Relaxed structures: Fm-3m Pd(100) on Pnma Ca2GeO4(100)

10 cells of Pd(100) on 2 of Ca2GeO4(100), with [011] along [001]; the film is strained by −1.7% and −5.0% in the plane and +4.8% along its normal. The learned potential PET-MAD placed the film on the substrate, for up to three pairs of terminations. DFT then relaxed up to 6 Å on each side of the interface, with the rest of the substrate held and the rest of the film rigid, and the same atoms of each slab alone.

The interface (Ca32Ge16O64Pd60), relaxed in r2SCAN+rVV10:
172
Lattice="5.2371 0 0 0 13.5384 0 0 0 48" pbc="T T F"
Ca 2.791 1.692 7.202
Ca 2.791 8.462 7.202
O 3.718 3.599 7.584
O 3.717 6.556 7.587
O 3.718 10.368 7.584
O 3.717 13.325 7.587
Ge 3.054 5.076 8.292
Ge 3.054 11.845 8.292
O 1.338 5.077 8.491
O 1.338 11.846 8.491
O 1.485 1.69 8.896
O 1.485 8.459 8.896
Ca 0.047 3.427 9.395
Ca 0.047 6.723 9.4
Ca 0.047 10.196 9.395
Ca 0.047 13.492 9.4
O 3.817 5.074 9.92
O 3.817 11.843 9.92
O 4.006 1.692 10.408
O 4.006 8.461 10.408
Ge 2.271 1.691 10.525
Ge 2.271 8.46 10.525
O 1.504 0.299 11.276
O 1.502 3.083 11.275
O 1.504 7.068 11.276
O 1.502 9.852 11.275
Ca 2.599 5.076 11.859
Ca 2.599 11.845 11.859
Ca 5.195 1.692 12.54
Ca 5.195 8.461 12.54
O 4.105 3.677 13.182
O 4.105 6.477 13.182
O 4.105 10.446 13.182
O 4.105 13.246 13.182
O 1.386 5.077 13.991
Ge 4.877 5.077 13.952
O 1.386 11.846 13.991
Ge 4.877 11.846 13.952
O 1.111 1.692 14.518
O 1.111 8.461 14.518
Ca 2.619 0 15.046
Ca 2.619 3.385 15.046
Ca 2.619 6.769 15.046
Ca 2.619 10.154 15.046
O 4.126 5.077 15.573
O 4.126 11.846 15.573
Ge 0.36 1.692 16.139
O 3.851 1.692 16.1
Ge 0.36 8.461 16.139
O 3.851 8.461 16.1
O 1.132 0.292 16.91
O 1.132 3.092 16.91
O 1.132 7.061 16.91
O 1.132 9.861 16.91
Ca 0.042 5.077 17.551
Ca 0.042 11.846 17.551
Ca 2.66 1.692 18.217
Ca 2.66 8.461 18.217
O 3.75 3.677 18.859
O 3.75 6.477 18.859
O 3.75 10.446 18.859
O 3.75 13.246 18.859
Ge 2.979 5.077 19.629
Ge 2.979 11.846 19.629
O 1.232 5.077 19.668
O 1.232 11.846 19.668
O 1.508 1.692 20.195
O 1.508 8.461 20.195
Ca 0 0 20.723
Ca 0 3.385 20.723
Ca 0 6.769 20.723
Ca 0 10.154 20.723
O 3.729 5.077 21.25
O 3.729 11.846 21.25
Ge 2.258 1.692 21.817
O 4.005 1.692 21.777
Ge 2.258 8.461 21.817
O 4.005 8.461 21.777
O 1.487 0.292 22.587
O 1.487 3.092 22.587
O 1.487 7.061 22.587
O 1.487 9.861 22.587
Ca 2.577 5.077 23.228
Ca 2.577 11.846 23.228
Ca 5.225 1.686 23.907
Ca 5.224 8.466 23.907
O 4.127 3.671 24.43
O 4.127 6.481 24.431
O 4.121 10.447 24.499
O 4.12 13.244 24.5
Ge 4.892 5.076 25.165
O 1.388 5.075 25.319
Ge 4.883 11.845 25.252
O 1.381 11.845 25.448
O 1.185 1.691 25.893
O 1.185 8.458 25.893
Ca 2.693 0.058 26.438
Ca 2.665 3.361 26.352
Ca 2.666 6.789 26.356
Ca 2.692 10.093 26.435
O 4.078 5.075 26.753
O 4.091 11.845 26.863
O 3.956 1.737 27.307
O 3.955 8.415 27.306
Ge 0.428 1.756 27.518
Ge 0.428 8.394 27.517
O 1.163 3.214 28.213
O 1.16 6.935 28.211
O 1.156 0.342 28.303
O 1.157 9.807 28.301
Ca 0.012 5.074 28.526
Ca 0.242 11.844 28.518
Pd 1.378 0.884 30.501
Pd 1.42 3.587 30.518
Pd 1.418 6.555 30.519
Pd 1.378 9.257 30.499
Pd 3.99 0.978 30.652
Pd 4.002 3.686 30.697
Pd 3.999 6.446 30.697
Pd 3.99 9.153 30.652
Pd 3.974 11.835 30.857
Pd 1.399 11.838 30.978
Pd 0.077 5.066 32.623
Pd 2.662 5.065 32.621
Pd 0.072 2.356 32.663
Pd 2.664 2.356 32.669
Pd 0.071 7.777 32.664
Pd 2.664 7.776 32.671
Pd 0.054 10.426 32.779
Pd 2.683 10.414 32.794
Pd 0.054 13.244 32.78
Pd 2.684 13.256 32.795
Pd 1.363 3.729 34.711
Pd 3.981 3.73 34.713
Pd 1.363 6.402 34.711
Pd 3.981 6.401 34.714
Pd 1.362 1.041 34.774
Pd 3.983 1.045 34.767
Pd 1.361 9.091 34.774
Pd 3.983 9.087 34.767
Pd 1.365 11.835 34.757
Pd 3.984 11.834 34.777
Pd 0.051 2.357 36.791
Pd 2.67 2.357 36.791
Pd 0.051 5.065 36.791
Pd 2.67 5.065 36.791
Pd 0.051 7.772 36.791
Pd 2.67 7.772 36.791
Pd 0.051 10.48 36.791
Pd 2.67 10.48 36.791
Pd 0.051 13.188 36.791
Pd 2.67 13.188 36.791
Pd 1.356 0.997 38.825
Pd 3.975 0.997 38.825
Pd 1.356 3.705 38.825
Pd 3.975 3.705 38.825
Pd 1.356 6.413 38.825
Pd 3.975 6.413 38.825
Pd 1.356 9.12 38.825
Pd 3.975 9.12 38.825
Pd 1.356 11.828 38.825
Pd 3.975 11.828 38.825
Pd 0.047 2.352 40.85
Pd 2.666 2.352 40.85
Pd 0.047 5.06 40.85
Pd 2.666 5.06 40.85
Pd 0.047 7.768 40.85
Pd 2.666 7.768 40.85
Pd 0.047 10.475 40.85
Pd 2.666 10.475 40.85
Pd 0.047 13.183 40.85
Pd 2.666 13.183 40.85

The strained slab of Fm-3m Pd(100) alone (Pd60), relaxed in r2SCAN+rVV10:
60
Lattice="5.2371 0 0 0 13.5384 0 0 0 24" pbc="T T F"
Pd 1.371 0.995 6.917
Pd 3.99 0.995 6.917
Pd 1.37 3.703 6.918
Pd 3.988 3.703 6.917
Pd 1.367 6.41 6.919
Pd 3.986 6.41 6.918
Pd 1.355 9.118 6.917
Pd 3.974 9.118 6.917
Pd 1.359 11.825 6.917
Pd 3.978 11.826 6.918
Pd 0.06 2.348 8.935
Pd 2.678 2.349 8.935
Pd 0.057 5.056 8.935
Pd 2.676 5.056 8.935
Pd 0.05 7.764 8.935
Pd 2.669 7.764 8.934
Pd 0.048 10.471 8.935
Pd 2.666 10.472 8.935
Pd 0.055 13.179 8.935
Pd 2.674 13.18 8.935
Pd 1.365 0.995 10.97
Pd 3.984 0.995 10.97
Pd 1.365 3.703 10.97
Pd 3.983 3.702 10.97
Pd 1.363 6.411 10.97
Pd 3.982 6.41 10.97
Pd 1.359 9.118 10.97
Pd 3.977 9.118 10.97
Pd 1.361 11.825 10.97
Pd 3.98 11.826 10.97
Pd 0.053 2.348 13.01
Pd 2.671 2.348 13.01
Pd 0.053 5.056 13.01
Pd 2.671 5.056 13.01
Pd 0.053 7.763 13.01
Pd 2.671 7.763 13.01
Pd 0.053 10.471 13.01
Pd 2.671 10.471 13.01
Pd 0.053 13.179 13.01
Pd 2.671 13.179 13.01
Pd 1.357 0.988 15.044
Pd 3.976 0.988 15.044
Pd 1.357 3.696 15.044
Pd 3.976 3.696 15.044
Pd 1.357 6.404 15.044
Pd 3.976 6.404 15.044
Pd 1.357 9.112 15.044
Pd 3.976 9.112 15.044
Pd 1.357 11.819 15.044
Pd 3.976 11.819 15.044
Pd 0.048 2.343 17.069
Pd 2.667 2.343 17.069
Pd 0.048 5.051 17.069
Pd 2.667 5.051 17.069
Pd 0.048 7.759 17.069
Pd 2.667 7.759 17.069
Pd 0.048 10.466 17.069
Pd 2.667 10.466 17.069
Pd 0.048 13.174 17.069
Pd 2.667 13.174 17.069
